Relaxed crystal structures

GeTe (Fm-3m), relaxed in HSEsol:
{"group": "Fm-3m", "cell": {"a": 5.894}, "sites": [["Ge", "4a", 0, 0, 0], ["Te", "4b", 0.5, 0.5, 0.5]]}

NaGe26Te27 (Fm-3m), relaxed in HSEsol:
{"group": "Fm-3m", "cell": {"a": 17.737}, "sites": [["Na", "4a", 0, 0, 0], ["Ge", "24e", 0.3355, 0, 0], ["Ge", "32f", 0.3336, 0.3336, 0.3336], ["Ge", "48h", 0, 0.1655, 0.1655], ["Te", "4b", 0.5, 0.5, 0.5], ["Te", "24e", 0.1714, 0, 0], ["Te", "32f", 0.1666, 0.1666, 0.1666], ["Te", "48i", 0.5, 0.1665, 0.1665]]}

GaGe26Te27 (Fm-3m), relaxed in HSEsol:
{"group": "Fm-3m", "cell": {"a": 17.735}, "sites": [["Ga", "4a", 0, 0, 0], ["Ge", "24e", 0.3346, 0, 0], ["Ge", "32f", 0.3335, 0.3335, 0.3335], ["Ge", "48h", 0, 0.1658, 0.1658], ["Te", "4b", 0.5, 0.5, 0.5], ["Te", "24e", 0.1682, 0, 0], ["Te", "32f", 0.1665, 0.1665, 0.1665], ["Te", "48i", 0.5, 0.1668, 0.1668]]}

MgGe26Te27 (Fm-3m), relaxed in HSEsol:
{"group": "Fm-3m", "cell": {"a": 17.697}, "sites": [["Mg", "4a", 0, 0, 0], ["Ge", "24e", 0.3337, 0, 0], ["Ge", "32f", 0.3331, 0.3331, 0.3331], ["Ge", "48h", 0, 0.1668, 0.1668], ["Te", "4b", 0.5, 0.5, 0.5], ["Te", "24e", 0.1665, 0, 0], ["Te", "32f", 0.1668, 0.1668, 0.1668], ["Te", "48i", 0.5, 0.1669, 0.1669]]}

SrGe26Te27 (Fm-3m), relaxed in HSEsol:
{"group": "Fm-3m", "cell": {"a": 17.784}, "sites": [["Sr", "4a", 0, 0, 0], ["Ge", "24e", 0.3363, 0, 0], ["Ge", "32f", 0.3332, 0.3332, 0.3332], ["Ge", "48h", 0, 0.1678, 0.1678], ["Te", "4b", 0.5, 0.5, 0.5], ["Te", "24e", 0.1764, 0, 0], ["Te", "32f", 0.1669, 0.1669, 0.1669], ["Te", "48i", 0.5, 0.1668, 0.1668]]}

Ge26SiTe27 (Fm-3m), no spin, relaxed in HSEsol:
{"group": "Fm-3m", "cell": {"a": 17.754}, "sites": [["Si", "4a", 0, 0, 0], ["Ge", "24e", 0.3322, 0, 0], ["Ge", "32f", 0.3334, 0.3334, 0.3334], ["Ge", "48h", 0, 0.1665, 0.1665], ["Te", "4b", 0.5, 0.5, 0.5], ["Te", "24e", 0.1636, 0, 0], ["Te", "32f", 0.1667, 0.1667, 0.1667], ["Te", "48i", 0.5, 0.1666, 0.1666]]}

InGe26Te27 (Fm-3m), no spin, relaxed in HSEsol:
{"group": "Fm-3m", "cell": {"a": 17.772}, "sites": [["In", "4a", 0, 0, 0], ["Ge", "24e", 0.3363, 0, 0], ["Ge", "32f", 0.3334, 0.3334, 0.3334], ["Ge", "48h", 0, 0.1664, 0.1664], ["Te", "4b", 0.5, 0.5, 0.5], ["Te", "24e", 0.1718, 0, 0], ["Te", "32f", 0.1665, 0.1665, 0.1665], ["Te", "48i", 0.5, 0.1667, 0.1667]]}

KGe26Te27 (Fm-3m), no spin, relaxed in HSEsol:
{"group": "Fm-3m", "cell": {"a": 17.796}, "sites": [["K", "4a", 0, 0, 0], ["Ge", "24e", 0.3373, 0, 0], ["Ge", "32f", 0.3336, 0.3336, 0.3336], ["Ge", "48h", 0, 0.1661, 0.1661], ["Te", "4b", 0.5, 0.5, 0.5], ["Te", "24e", 0.1772, 0, 0], ["Te", "32f", 0.1666, 0.1666, 0.1666], ["Te", "48i", 0.5, 0.1662, 0.1662]]}

AlGe26Te27 (Fm-3m), relaxed in HSEsol:
{"group": "Fm-3m", "cell": {"a": 17.742}, "sites": [["Al", "4a", 0, 0, 0], ["Ge", "24e", 0.3341, 0, 0], ["Ge", "32f", 0.3334, 0.3334, 0.3334], ["Ge", "48h", 0, 0.1661, 0.1661], ["Te", "4b", 0.5, 0.5, 0.5], ["Te", "24e", 0.1642, 0, 0], ["Te", "32f", 0.1666, 0.1666, 0.1666], ["Te", "48i", 0.5, 0.1667, 0.1667]]}

LiGe26Te27 (Fm-3m), relaxed in HSEsol:
{"group": "Fm-3m", "cell": {"a": 17.697}, "sites": [["Li", "4a", 0, 0, 0], ["Ge", "24e", 0.3338, 0, 0], ["Ge", "32f", 0.3337, 0.3337, 0.3337], ["Ge", "48h", 0, 0.165, 0.165], ["Te", "4b", 0.5, 0.5, 0.5], ["Te", "24e", 0.1662, 0, 0], ["Te", "32f", 0.1667, 0.1667, 0.1667], ["Te", "48i", 0.5, 0.1666, 0.1666]]}

PbGe26Te27 (Fm-3m), relaxed in HSEsol:
{"group": "Fm-3m", "cell": {"a": 17.763}, "sites": [["Pb", "4a", 0, 0, 0], ["Ge", "24e", 0.3355, 0, 0], ["Ge", "32f", 0.3331, 0.3331, 0.3331], ["Ge", "48h", 0, 0.1677, 0.1677], ["Te", "4b", 0.5, 0.5, 0.5], ["Te", "24e", 0.1746, 0, 0], ["Te", "32f", 0.1667, 0.1667, 0.1667], ["Te", "48i", 0.5, 0.1668, 0.1668]]}

SnGe26Te27 (Fm-3m), relaxed in HSEsol:
{"group": "Fm-3m", "cell": {"a": 17.741}, "sites": [["Sn", "4a", 0, 0, 0], ["Ge", "24e", 0.3347, 0, 0], ["Ge", "32f", 0.3332, 0.3332, 0.3332], ["Ge", "48h", 0, 0.1674, 0.1674], ["Te", "4b", 0.5, 0.5, 0.5], ["Te", "24e", 0.1719, 0, 0], ["Te", "32f", 0.1667, 0.1667, 0.1667], ["Te", "48i", 0.5, 0.1667, 0.1667]]}

CsGe26Te27 (Fm-3m), no spin, relaxed in HSEsol:
{"group": "Fm-3m", "cell": {"a": 17.869}, "sites": [["Cs", "4a", 0, 0, 0], ["Ge", "24e", 0.3393, 0, 0], ["Ge", "32f", 0.3338, 0.3338, 0.3338], ["Ge", "48h", 0, 0.1666, 0.1666], ["Te", "4b", 0.5, 0.5, 0.5], ["Te", "24e", 0.184, 0, 0], ["Te", "32f", 0.1664, 0.1664, 0.1664], ["Te", "48i", 0.5, 0.1653, 0.1653]]}

RbGe26Te27 (Fm-3m), no spin, relaxed in HSEsol:
{"group": "Fm-3m", "cell": {"a": 17.827}, "sites": [["Rb", "4a", 0, 0, 0], ["Ge", "24e", 0.3381, 0, 0], ["Ge", "32f", 0.3337, 0.3337, 0.3337], ["Ge", "48h", 0, 0.1664, 0.1664], ["Te", "4b", 0.5, 0.5, 0.5], ["Te", "24e", 0.1799, 0, 0], ["Te", "32f", 0.1666, 0.1666, 0.1666], ["Te", "48i", 0.5, 0.166, 0.166]]}
